Relaxed structures from a DFT study of these cases:
- bis(ethylcyclopentadienyl)ruthenium adsorbed on a full inhibitor layer of ethanol (bound by EtOH → C2H5O* + ½ H2; 6.7 per nm²) on bare TiN(100)
- the reaction [C2H5O]* + Ru(EtCp)2 → EtCp* + [C2H5O]Ru(EtCp) (Ru(EtCp)2 = bis(ethylcyclopentadienyl)ruthenium) at a full inhibitor layer of ethanol (bound by EtOH → C2H5O* + ½ H2; 6.7 per nm²) on bare TiN(100)
- the reaction Ru(EtCp)2 → C14H17Ru* + H* (by C-H scission, on the surface's metal atoms; Ru(EtCp)2 = bis(ethylcyclopentadienyl)ruthenium) at a full inhibitor layer of ethanol (bound by EtOH → C2H5O* + ½ H2; 6.7 per nm²) on bare TiN(100)
- bis(ethylcyclopentadienyl)ruthenium adsorbed on a full inhibitor layer of ethanol (bound by EtOH → C2H5O* + ½ H2; 6.7 per nm²), less one molecule per cell, on bare TiN(100)
- the reaction [C2H5O]* + Ru(EtCp)2 → EtCp* + [C2H5O]Ru(EtCp) (Ru(EtCp)2 = bis(ethylcyclopentadienyl)ruthenium) at a full inhibitor layer of ethanol (bound by EtOH → C2H5O* + ½ H2; 6.7 per nm²), less one molecule per cell, on bare TiN(100)

They can include metastable forms and reference structures, such as a clean host or a free molecule. Learned potentials proposed many of the starting structures, and made any amorphous part.

A slab (C38H78N80O12RuTi80), relaxed in r2SCAN+rVV10 with the first 80 atoms held:
289
Lattice="13.3585 0 0 0 13.3585 0 0 0 30" pbc="T T F"
N 0 0 6
N 6.679 0 6
Ti 4.676 0.668 6
Ti 11.355 0.668 6
N 2.672 1.336 6
N 9.351 1.336 6
Ti 0.668 2.004 6
Ti 7.347 2.004 6
N 5.343 2.672 6
N 12.023 2.672 6
Ti 3.34 3.34 6
Ti 10.019 3.34 6
N 1.336 4.008 6
N 8.015 4.008 6
Ti 6.011 4.676 6
Ti 12.691 4.676 6
N 4.008 5.343 6
N 10.687 5.343 6
Ti 2.004 6.011 6
Ti 8.683 6.011 6
N 0 6.679 6
N 6.679 6.679 6
Ti 4.676 7.347 6
Ti 11.355 7.347 6
N 2.672 8.015 6
N 9.351 8.015 6
Ti 0.668 8.683 6
Ti 7.347 8.683 6
N 5.343 9.351 6
N 12.023 9.351 6
Ti 3.34 10.019 6
Ti 10.019 10.019 6
N 1.336 10.687 6
N 8.015 10.687 6
Ti 6.011 11.355 6
Ti 12.691 11.355 6
N 4.008 12.023 6
N 10.687 12.023 6
Ti 2.004 12.691 6
Ti 8.683 12.691 6
Ti 0 0 8.112
Ti 6.679 0 8.112
N 4.676 0.668 8.112
N 11.355 0.668 8.112
Ti 2.672 1.336 8.112
Ti 9.351 1.336 8.112
N 0.668 2.004 8.112
N 7.347 2.004 8.112
Ti 5.343 2.672 8.112
Ti 12.023 2.672 8.112
N 3.34 3.34 8.112
N 10.019 3.34 8.112
Ti 1.336 4.008 8.112
Ti 8.015 4.008 8.112
N 6.011 4.676 8.112
N 12.691 4.676 8.112
Ti 4.008 5.343 8.112
Ti 10.687 5.343 8.112
N 2.004 6.011 8.112
N 8.683 6.011 8.112
Ti 0 6.679 8.112
Ti 6.679 6.679 8.112
N 4.676 7.347 8.112
N 11.355 7.347 8.112
Ti 2.672 8.015 8.112
Ti 9.351 8.015 8.112
N 0.668 8.683 8.112
N 7.347 8.683 8.112
Ti 5.343 9.351 8.112
Ti 12.023 9.351 8.112
N 3.34 10.019 8.112
N 10.019 10.019 8.112
Ti 1.336 10.687 8.112
Ti 8.015 10.687 8.112
N 6.011 11.355 8.112
N 12.691 11.355 8.112
Ti 4.008 12.023 8.112
Ti 10.687 12.023 8.112
N 2.004 12.691 8.112
N 8.683 12.691 8.112
Ti 4.671 0.642 10.222
Ti 11.349 0.676 10.217
N 9.346 1.333 10.242
Ti 0.668 2.006 10.214
Ti 7.346 2.002 10.231
N 5.346 2.673 10.245
Ti 3.344 3.331 10.223
Ti 10.024 3.367 10.22
N 1.333 4.02 10.235
Ti 12.653 4.648 10.211
Ti 6.02 4.711 10.225
Ti 2.043 6.038 10.216
Ti 8.674 5.976 10.224
N 0.003 6.669 10.234
Ti 4.671 7.318 10.222
Ti 11.351 7.36 10.223
N 9.349 8.013 10.246
Ti 0.668 8.683 10.216
Ti 7.35 8.684 10.229
N 5.347 9.351 10.243
Ti 3.343 10.008 10.217
Ti 10.024 10.046 10.223
N 1.332 10.698 10.233
Ti 12.649 11.325 10.211
Ti 6.021 11.39 10.224
Ti 8.673 12.649 10.226
Ti 2.043 12.718 10.209
N 0.003 13.347 10.232
N 6.683 0.005 10.264
N 2.675 1.342 10.255
N 12.019 2.666 10.256
N 8.012 4.001 10.263
N 4.011 5.336 10.267
N 10.683 5.351 10.264
N 6.683 6.686 10.263
N 2.675 8.02 10.254
N 12.019 9.345 10.258
N 8.012 10.679 10.269
N 4.011 12.016 10.263
N 10.682 12.028 10.266
Ti 13.356 0.012 12.198
Ti 9.353 1.34 12.21
Ti 5.342 2.668 12.217
Ti 1.331 3.993 12.211
Ti 0 6.698 12.203
Ti 9.357 8.018 12.219
Ti 5.34 9.351 12.21
Ti 1.338 10.673 12.202
N 4.672 0.682 12.317
N 11.36 0.672 12.29
N 0.667 2.001 12.288
N 7.347 2 12.311
N 3.332 3.329 12.309
N 10.022 3.324 12.308
N 6.017 4.666 12.308
N 12.705 4.676 12.301
N 1.989 6.012 12.323
N 8.682 6.021 12.307
N 4.673 7.361 12.315
N 11.364 7.36 12.313
N 0.669 8.684 12.294
N 7.347 8.684 12.302
N 3.334 10.009 12.303
N 10.026 10.005 12.325
N 6.008 11.343 12.3
N 12.705 11.359 12.308
N 1.985 12.69 12.308
N 8.68 12.697 12.31
Ti 10.708 5.33 12.53
Ti 3.989 5.35 12.541
Ti 3.988 12.031 12.527
Ti 10.698 12.018 12.544
Ti 2.664 1.345 12.56
Ti 12.031 2.661 12.575
Ti 8.006 4.007 12.575
Ti 6.693 6.682 12.579
Ti 2.671 8.027 12.565
Ti 12.03 9.35 12.573
Ti 8.003 10.672 12.619
Ti 6.69 13.353 12.581
O 3.959 11.861 14.345
O 6.65 0.093 14.392
O 2.504 1.289 14.381
O 12.094 2.643 14.366
O 8.049 3.9 14.381
O 4.008 5.164 14.362
O 10.725 5.491 14.35
O 6.668 6.797 14.382
O 2.552 7.998 14.387
O 12.223 9.442 14.393
O 7.959 10.638 14.395
O 10.704 12.227 14.366
H 10.571 0.888 14.695
H 4.387 3.181 14.708
H 10.377 7.477 14.718
H 4.287 9.88 14.757
H 0.051 4.896 14.918
H 0.802 9.868 14.921
H 13.018 11.243 14.947
H 0.617 0.749 14.981
H 1.19 3.513 15.029
H 1.932 6.17 15.041
H 1.86 12.827 15.046
H 0.699 7.459 15.087
H 9.139 13.289 15.141
C 10.238 13.298 15.144
C 1.676 0.536 15.227
H 4.897 0.714 15.239
H 6.206 1.916 15.204
H 8.461 2.084 15.22
H 9.785 3.266 15.234
C 4.6 4.17 15.155
H 5.688 4.321 15.158
C 10.203 6.49 15.183
H 4.933 7.466 15.221
H 6.29 8.615 15.227
C 13.129 10.174 15.18
C 4.48 10.876 15.191
H 9.117 6.344 15.275
C 1.767 7.229 15.263
H 5.565 11.019 15.257
C 5.978 0.851 15.366
C 8.704 3.148 15.366
C 6.017 7.557 15.365
C 0.341 4.024 15.504
C 12.513 3.092 15.62
H 10.13 9.836 15.644
C 8.147 10.648 15.775
H 8.855 8.635 15.915
H 11.68 3.622 16.097
H 8.424 11.659 16.087
H 12.754 2.224 16.245
C 9.197 9.638 16.173
H 7.192 10.413 16.268
H 11.964 6.588 16.416
H 0.661 4.363 16.493
C 10.884 6.472 16.537
H 2.756 10.792 16.475
H 2.969 3.995 16.561
C 4.045 4.172 16.567
C 3.835 10.933 16.562
C 10.776 13.228 16.562
H 11.869 13.233 16.551
C 1.943 0.868 16.681
C 2.122 7.504 16.709
C 12.888 9.949 16.66
C 6.411 0.447 16.763
C 8.281 3.584 16.756
C 6.411 7.098 16.757
H 7.481 0.618 16.907
H 2.994 0.685 16.914
H 1.72 1.913 16.898
H 7.208 3.438 16.901
H 8.504 4.641 16.91
H 6.213 6.032 16.871
H 3.166 7.244 16.893
H 7.473 7.265 16.946
H 12.934 8.886 16.905
H 11.908 10.328 16.947
H 6.208 12.747 16.936
H 10.699 5.527 17.05
H 1.977 8.555 16.96
H 4.02 11.897 17.039
H 10.433 0.733 17.14
H 4.235 5.128 17.058
H 10.443 12.317 17.064
H 4.517 3.38 17.156
H 10.518 7.287 17.166
H 4.233 10.142 17.203
H 0.287 10.474 17.248
H 1.331 0.24 17.334
H 9.375 9.674 17.252
H 1.493 6.897 17.366
H 5.868 1.03 17.511
H 8.809 2.998 17.515
H 5.837 7.642 17.513
H 11.175 3.676 18.437
H 12.843 1.588 18.828
C 12.189 3.732 18.803
C 13.071 2.627 19.011
H 2.611 5.657 19.125
H 12.487 5.928 19.106
C 12.888 4.928 19.159
C 0.953 3.147 19.496
C 0.849 4.571 19.591
H 1.832 2.567 19.739
H 0.941 7.408 19.732
H 10.14 1.888 19.771
C 1.953 5.501 19.99
H 8.443 1.652 20.227
C 1.471 6.85 20.507
C 9.458 1.765 20.614
H 2.565 5.007 20.75
H 2.313 7.463 20.834
Ru 12.707 3.628 20.899
H 9.723 0.835 21.12
H 9.201 3.861 21.052
H 0.79 6.718 21.35
C 9.551 2.957 21.559
C 10.926 3.215 22.091
H 11.85 1.177 22.241
C 11.933 2.242 22.394
H 8.871 2.8 22.405
H 10.936 5.435 22.356
C 11.458 4.494 22.453
C 13.071 2.917 22.933
C 12.777 4.313 22.972
H 0.628 2.451 23.263
H 0.069 5.088 23.344

A slab (C38H78N80O12RuTi80), relaxed in r2SCAN+rVV10 with the first 80 atoms held:
289
Lattice="13.3585 0 0 0 13.3585 0 0 0 30" pbc="T T F"
N 0 0 6
N 6.679 0 6
Ti 4.676 0.668 6
Ti 11.355 0.668 6
N 2.672 1.336 6
N 9.351 1.336 6
Ti 0.668 2.004 6
Ti 7.347 2.004 6
N 5.343 2.672 6
N 12.023 2.672 6
Ti 3.34 3.34 6
Ti 10.019 3.34 6
N 1.336 4.008 6
N 8.015 4.008 6
Ti 6.011 4.676 6
Ti 12.691 4.676 6
N 4.008 5.343 6
N 10.687 5.343 6
Ti 2.004 6.011 6
Ti 8.683 6.011 6
N 0 6.679 6
N 6.679 6.679 6
Ti 4.676 7.347 6
Ti 11.355 7.347 6
N 2.672 8.015 6
N 9.351 8.015 6
Ti 0.668 8.683 6
Ti 7.347 8.683 6
N 5.343 9.351 6
N 12.023 9.351 6
Ti 3.34 10.019 6
Ti 10.019 10.019 6
N 1.336 10.687 6
N 8.015 10.687 6
Ti 6.011 11.355 6
Ti 12.691 11.355 6
N 4.008 12.023 6
N 10.687 12.023 6
Ti 2.004 12.691 6
Ti 8.683 12.691 6
Ti 0 0 8.112
Ti 6.679 0 8.112
N 4.676 0.668 8.112
N 11.355 0.668 8.112
Ti 2.672 1.336 8.112
Ti 9.351 1.336 8.112
N 0.668 2.004 8.112
N 7.347 2.004 8.112
Ti 5.343 2.672 8.112
Ti 12.023 2.672 8.112
N 3.34 3.34 8.112
N 10.019 3.34 8.112
Ti 1.336 4.008 8.112
Ti 8.015 4.008 8.112
N 6.011 4.676 8.112
N 12.691 4.676 8.112
Ti 4.008 5.343 8.112
Ti 10.687 5.343 8.112
N 2.004 6.011 8.112
N 8.683 6.011 8.112
Ti 0 6.679 8.112
Ti 6.679 6.679 8.112
N 4.676 7.347 8.112
N 11.355 7.347 8.112
Ti 2.672 8.015 8.112
Ti 9.351 8.015 8.112
N 0.668 8.683 8.112
N 7.347 8.683 8.112
Ti 5.343 9.351 8.112
Ti 12.023 9.351 8.112
N 3.34 10.019 8.112
N 10.019 10.019 8.112
Ti 1.336 10.687 8.112
Ti 8.015 10.687 8.112
N 6.011 11.355 8.112
N 12.691 11.355 8.112
Ti 4.008 12.023 8.112
Ti 10.687 12.023 8.112
N 2.004 12.691 8.112
N 8.683 12.691 8.112
Ti 4.671 0.641 10.222
Ti 11.349 0.677 10.219
N 9.347 1.333 10.243
Ti 0.668 2.007 10.216
Ti 7.346 2.001 10.231
N 5.346 2.673 10.245
Ti 3.343 3.33 10.224
Ti 10.027 3.366 10.219
N 1.334 4.02 10.235
Ti 12.654 4.647 10.212
Ti 6.019 4.711 10.222
Ti 2.042 6.038 10.216
Ti 8.675 5.977 10.22
N 0.003 6.669 10.233
Ti 4.669 7.318 10.221
Ti 11.351 7.361 10.223
N 9.349 8.014 10.245
Ti 0.669 8.683 10.216
Ti 7.35 8.686 10.228
N 5.347 9.352 10.243
Ti 3.343 10.009 10.219
Ti 10.025 10.046 10.223
N 1.333 10.699 10.233
Ti 12.65 11.325 10.211
Ti 6.02 11.391 10.224
Ti 8.674 12.648 10.226
Ti 2.043 12.718 10.21
N 0.002 13.347 10.232
N 6.682 0.005 10.265
N 2.675 1.342 10.256
N 12.02 2.665 10.257
N 8.013 4 10.262
N 4.011 5.336 10.266
N 10.684 5.351 10.264
N 6.683 6.686 10.26
N 2.675 8.02 10.254
N 12.019 9.346 10.258
N 8.012 10.68 10.269
N 4.011 12.016 10.264
N 10.682 12.028 10.266
Ti 13.355 0.014 12.199
Ti 9.354 1.34 12.211
Ti 5.342 2.669 12.216
Ti 1.333 3.992 12.212
Ti -0.001 6.699 12.201
Ti 9.358 8.018 12.218
Ti 5.34 9.35 12.21
Ti 1.339 10.673 12.203
N 4.671 0.682 12.317
N 11.361 0.674 12.295
N 0.666 2.002 12.291
N 7.347 1.999 12.31
N 3.333 3.33 12.31
N 10.026 3.323 12.307
N 6.017 4.666 12.305
N 12.704 4.675 12.301
N 1.988 6.013 12.326
N 8.682 6.021 12.304
N 4.673 7.361 12.31
N 11.365 7.359 12.314
N 0.67 8.684 12.294
N 7.347 8.684 12.3
N 3.335 10.01 12.306
N 10.026 10.006 12.326
N 6.007 11.343 12.303
N 12.705 11.359 12.308
N 1.984 12.69 12.308
N 8.68 12.697 12.31
Ti 10.707 5.328 12.529
Ti 3.99 5.352 12.538
Ti 3.987 12.03 12.537
Ti 10.698 12.017 12.546
Ti 2.665 1.344 12.56
Ti 12.031 2.663 12.584
Ti 8.006 4.009 12.562
Ti 6.697 6.679 12.566
Ti 2.67 8.026 12.568
Ti 12.032 9.351 12.575
Ti 8.003 10.671 12.62
Ti 6.69 13.352 12.582
O 6.647 0.091 14.392
O 2.505 1.298 14.381
O 12.099 2.653 14.385
O 8.056 3.9 14.363
O 4.017 5.175 14.36
O 10.72 5.487 14.351
O 6.665 6.808 14.372
O 2.562 8.008 14.387
O 12.235 9.443 14.394
O 7.959 10.632 14.395
O 3.946 11.876 14.352
O 10.703 12.222 14.366
H 10.58 0.879 14.719
H 4.424 3.202 14.723
H 10.36 7.478 14.68
H 0.13 4.894 14.813
H 0.815 9.902 14.896
H 4.175 9.904 14.856
H 13.005 11.255 14.944
H 0.603 0.803 14.972
H 1.22 3.48 15.006
H 6.22 8.686 15.038
H 5.723 4.361 15.133
H 1.99 6.194 15.114
H 4.897 7.498 15.125
H 1.82 12.86 15.071
H 9.138 13.283 15.144
C 1.655 0.575 15.232
H 6.186 1.91 15.203
H 8.431 2.061 15.169
H 9.766 3.23 15.244
C 4.637 4.199 15.154
C 10.241 6.503 15.187
H 0.747 7.472 15.172
C 13.139 10.188 15.171
C 4.429 10.905 15.239
C 10.238 13.286 15.156
H 4.895 0.691 15.258
C 8.679 3.12 15.344
C 1.822 7.257 15.314
C 5.975 7.636 15.272
H 5.522 10.994 15.282
C 5.977 0.842 15.372
C 0.388 4.045 15.448
H 9.167 6.344 15.364
C 12.524 3.166 15.612
H 10.156 9.917 15.658
C 8.135 10.633 15.778
H 8.937 8.655 15.889
H 11.709 3.761 16.041
H 8.366 11.652 16.103
C 9.228 9.666 16.172
H 12.728 2.33 16.296
H 12.093 6.624 16.267
H 7.188 10.35 16.259
H 0.723 4.434 16.412
C 11.024 6.551 16.485
H 3.032 4.037 16.584
C 4.108 4.215 16.575
H 2.732 10.977 16.564
C 3.819 11.069 16.617
C 10.763 13.194 16.576
H 11.856 13.185 16.574
C 1.916 0.932 16.681
C 8.218 3.539 16.725
C 6.366 7.326 16.703
C 2.235 7.583 16.735
C 12.929 9.954 16.655
C 6.433 0.45 16.764
H 7.134 3.433 16.815
H 7.503 0.635 16.893
H 2.953 0.709 16.939
H 1.744 1.994 16.857
H 8.478 4.582 16.911
H 6.212 6.267 16.915
H 3.288 7.336 16.883
H 7.415 7.561 16.884
H 13.021 8.895 16.901
H 6.246 12.749 16.945
H 2.093 8.642 16.952
H 11.939 10.296 16.956
H 4.062 12.045 17.038
H 4.303 5.176 17.054
H 10.847 5.66 17.092
H 10.738 7.425 17.073
H 10.415 12.283 17.067
H 10.43 0.696 17.163
H 4.587 3.43 17.167
H 0.315 10.51 17.231
H 1.263 0.357 17.344
H 9.387 9.687 17.255
H 4.195 10.295 17.292
H 1.641 7.001 17.446
H 5.763 7.912 17.402
H 5.894 1.031 17.518
H 8.687 2.927 17.498
H 10.922 3.454 18.101
H 8.788 6.402 18.224
H 12.884 5.339 18.489
H 0.755 3.131 18.603
H 6.82 4.684 18.811
H 1.85 4.496 18.867
C 10.964 3.456 19.18
C 0.993 3.957 19.277
C 8.877 6.415 19.299
C 13.14 4.878 19.448
H 10.739 7.621 19.642
H 9.203 2.194 19.767
C 6.708 5.071 19.827
H 5.898 5.811 19.781
C 11.951 4.135 19.969
C 9.907 7.064 20.049
C 10.053 2.792 20.061
H 0.03 5.695 20.131
H 1.289 3.524 20.234
C 7.972 5.777 20.209
H 5.399 3.45 20.417
Ru 9.983 4.933 20.436
H 7.103 3.201 20.837
C 6.306 3.943 20.769
C 11.644 3.873 21.345
C 10.475 3.051 21.403
C 9.648 6.827 21.435
C 8.46 6.034 21.533
H 6.109 4.314 21.777
H 12.197 4.252 22.192
H 9.99 2.698 22.3
H 10.25 7.171 22.262
H 8.017 5.679 22.451

A slab (C24H60N80O12Ti80), relaxed in r2SCAN+rVV10 with the first 80 atoms held:
256
Lattice="13.3585 0 0 0 13.3585 0 0 0 25" pbc="T T F"
N 0 0 6
N 6.679 0 6
Ti 4.676 0.668 6
Ti 11.355 0.668 6
N 2.672 1.336 6
N 9.351 1.336 6
Ti 0.668 2.004 6
Ti 7.347 2.004 6
N 5.343 2.672 6
N 12.023 2.672 6
Ti 3.34 3.34 6
Ti 10.019 3.34 6
N 1.336 4.008 6
N 8.015 4.008 6
Ti 6.011 4.676 6
Ti 12.691 4.676 6
N 4.008 5.343 6
N 10.687 5.343 6
Ti 2.004 6.011 6
Ti 8.683 6.011 6
N 0 6.679 6
N 6.679 6.679 6
Ti 4.676 7.347 6
Ti 11.355 7.347 6
N 2.672 8.015 6
N 9.351 8.015 6
Ti 0.668 8.683 6
Ti 7.347 8.683 6
N 5.343 9.351 6
N 12.023 9.351 6
Ti 3.34 10.019 6
Ti 10.019 10.019 6
N 1.336 10.687 6
N 8.015 10.687 6
Ti 6.011 11.355 6
Ti 12.691 11.355 6
N 4.008 12.023 6
N 10.687 12.023 6
Ti 2.004 12.691 6
Ti 8.683 12.691 6
Ti 0 0 8.112
Ti 6.679 0 8.112
N 4.676 0.668 8.112
N 11.355 0.668 8.112
Ti 2.672 1.336 8.112
Ti 9.351 1.336 8.112
N 0.668 2.004 8.112
N 7.347 2.004 8.112
Ti 5.343 2.672 8.112
Ti 12.023 2.672 8.112
N 3.34 3.34 8.112
N 10.019 3.34 8.112
Ti 1.336 4.008 8.112
Ti 8.015 4.008 8.112
N 6.011 4.676 8.112
N 12.691 4.676 8.112
Ti 4.008 5.343 8.112
Ti 10.687 5.343 8.112
N 2.004 6.011 8.112
N 8.683 6.011 8.112
Ti 0 6.679 8.112
Ti 6.679 6.679 8.112
N 4.676 7.347 8.112
N 11.355 7.347 8.112
Ti 2.672 8.015 8.112
Ti 9.351 8.015 8.112
N 0.668 8.683 8.112
N 7.347 8.683 8.112
Ti 5.343 9.351 8.112
Ti 12.023 9.351 8.112
N 3.34 10.019 8.112
N 10.019 10.019 8.112
Ti 1.336 10.687 8.112
Ti 8.015 10.687 8.112
N 6.011 11.355 8.112
N 12.691 11.355 8.112
Ti 4.008 12.023 8.112
Ti 10.687 12.023 8.112
N 2.004 12.691 8.112
N 8.683 12.691 8.112
Ti 4.67 0.642 10.222
Ti 11.349 0.678 10.219
N 9.347 1.333 10.243
Ti 0.667 2.007 10.216
Ti 7.346 2.002 10.231
N 5.346 2.673 10.244
Ti 3.343 3.33 10.223
Ti 10.026 3.367 10.22
N 1.333 4.02 10.235
Ti 12.653 4.647 10.213
Ti 6.02 4.71 10.222
Ti 2.042 6.039 10.216
Ti 8.676 5.976 10.222
N 0.003 6.669 10.234
Ti 4.67 7.318 10.221
Ti 11.351 7.36 10.223
N 9.349 8.013 10.246
Ti 0.669 8.683 10.216
Ti 7.351 8.685 10.229
N 5.347 9.352 10.243
Ti 3.343 10.009 10.218
Ti 10.024 10.045 10.223
N 1.333 10.699 10.233
Ti 12.65 11.325 10.211
Ti 6.02 11.391 10.224
Ti 8.673 12.649 10.226
Ti 2.043 12.719 10.21
N 0.003 13.348 10.232
N 6.682 0.005 10.264
N 2.675 1.343 10.257
N 12.019 2.666 10.257
N 8.013 4 10.263
N 4.011 5.336 10.266
N 10.684 5.351 10.265
N 6.683 6.686 10.261
N 2.675 8.02 10.254
N 12.019 9.345 10.258
N 8.012 10.679 10.269
N 4.011 12.016 10.263
N 10.682 12.028 10.265
Ti 13.355 0.014 12.199
Ti 9.354 1.34 12.211
Ti 5.341 2.669 12.216
Ti 1.332 3.993 12.21
Ti 0 6.699 12.202
Ti 9.358 8.019 12.219
Ti 5.34 9.35 12.21
Ti 1.339 10.673 12.203
N 4.67 0.683 12.317
N 11.361 0.674 12.293
N 0.665 2.003 12.292
N 7.347 1.999 12.308
N 3.332 3.33 12.309
N 10.024 3.323 12.31
N 6.019 4.665 12.304
N 12.705 4.675 12.304
N 1.989 6.013 12.323
N 8.684 6.02 12.306
N 4.673 7.362 12.312
N 11.365 7.36 12.314
N 0.67 8.684 12.294
N 7.347 8.683 12.302
N 3.335 10.009 12.305
N 10.026 10.005 12.325
N 6.007 11.343 12.302
N 12.705 11.359 12.307
N 1.984 12.691 12.309
N 8.68 12.697 12.309
Ti 10.708 5.329 12.532
Ti 3.99 5.353 12.536
Ti 3.987 12.031 12.533
Ti 10.698 12.015 12.54
Ti 2.664 1.346 12.563
Ti 12.03 2.663 12.59
Ti 8.006 4.006 12.571
Ti 6.697 6.678 12.569
Ti 2.671 8.026 12.568
Ti 12.032 9.351 12.572
Ti 8.002 10.672 12.619
Ti 6.69 13.354 12.581
O 3.952 11.873 14.349
O 6.649 0.095 14.391
O 2.5 1.302 14.385
O 12.085 2.648 14.388
O 8.044 3.895 14.374
O 4.022 5.174 14.356
O 10.732 5.49 14.354
O 6.673 6.795 14.372
O 2.561 8.001 14.387
O 12.233 9.446 14.391
O 7.954 10.637 14.394
O 10.701 12.22 14.361
H 10.557 0.878 14.702
H 4.438 3.197 14.692
H 10.391 7.475 14.729
H 4.225 9.899 14.83
H 0.018 4.916 14.924
H 0.814 9.893 14.896
H 13.014 11.254 14.938
H 0.603 0.776 14.966
H 1.161 3.54 15.049
C 4.632 4.188 15.144
H 5.717 4.358 15.149
H 1.971 6.186 15.101
H 6.298 8.651 15.129
H 1.839 12.85 15.061
H 9.121 13.272 15.122
C 10.22 13.284 15.14
C 1.657 0.562 15.229
H 6.204 1.917 15.204
H 8.441 2.091 15.243
H 9.778 3.257 15.223
C 10.218 6.488 15.194
H 0.737 7.472 15.16
H 4.939 7.504 15.182
C 13.14 10.187 15.168
C 4.456 10.903 15.224
H 4.9 0.71 15.252
H 9.132 6.345 15.292
C 1.81 7.249 15.306
C 6.024 7.601 15.319
H 5.546 11.014 15.269
C 5.983 0.851 15.37
C 8.697 3.155 15.368
C 0.31 4.05 15.52
C 12.486 3.113 15.642
H 10.152 9.905 15.643
C 8.138 10.637 15.776
H 8.924 8.653 15.889
H 11.646 3.643 16.107
H 8.374 11.654 16.101
C 9.226 9.664 16.165
H 12.73 2.251 16.277
H 7.191 10.359 16.262
H 11.981 6.62 16.424
H 3 3.973 16.535
H 0.635 4.405 16.502
C 10.905 6.473 16.546
H 2.754 10.925 16.543
C 4.072 4.173 16.553
C 3.839 11.035 16.603
C 10.74 13.201 16.563
H 11.833 13.205 16.566
C 1.905 0.905 16.684
C 6.418 7.209 16.731
C 2.22 7.567 16.729
C 12.922 9.958 16.651
C 6.43 0.452 16.763
C 8.29 3.625 16.751
H 7.499 0.635 16.899
H 2.949 0.712 16.937
H 1.696 1.957 16.883
H 7.225 3.457 16.926
H 8.487 4.692 16.859
H 6.194 6.156 16.904
H 3.272 7.316 16.878
H 7.484 7.362 16.902
H 2.082 8.626 16.95
H 12.997 8.898 16.898
H 11.936 10.313 16.948
H 6.24 12.751 16.938
H 4.236 5.132 17.047
H 4.061 12.01 17.037
H 10.391 0.701 17.144
H 4.555 3.391 17.144
H 10.742 5.522 17.056
H 10.4 12.287 17.054
H 10.521 7.275 17.18
H 9.396 9.688 17.246
H 0.314 10.503 17.23
H 1.273 0.294 17.333
H 4.226 10.259 17.269
H 1.623 6.984 17.436
H 5.887 1.03 17.516
H 8.854 3.086 17.517
H 5.864 7.807 17.459
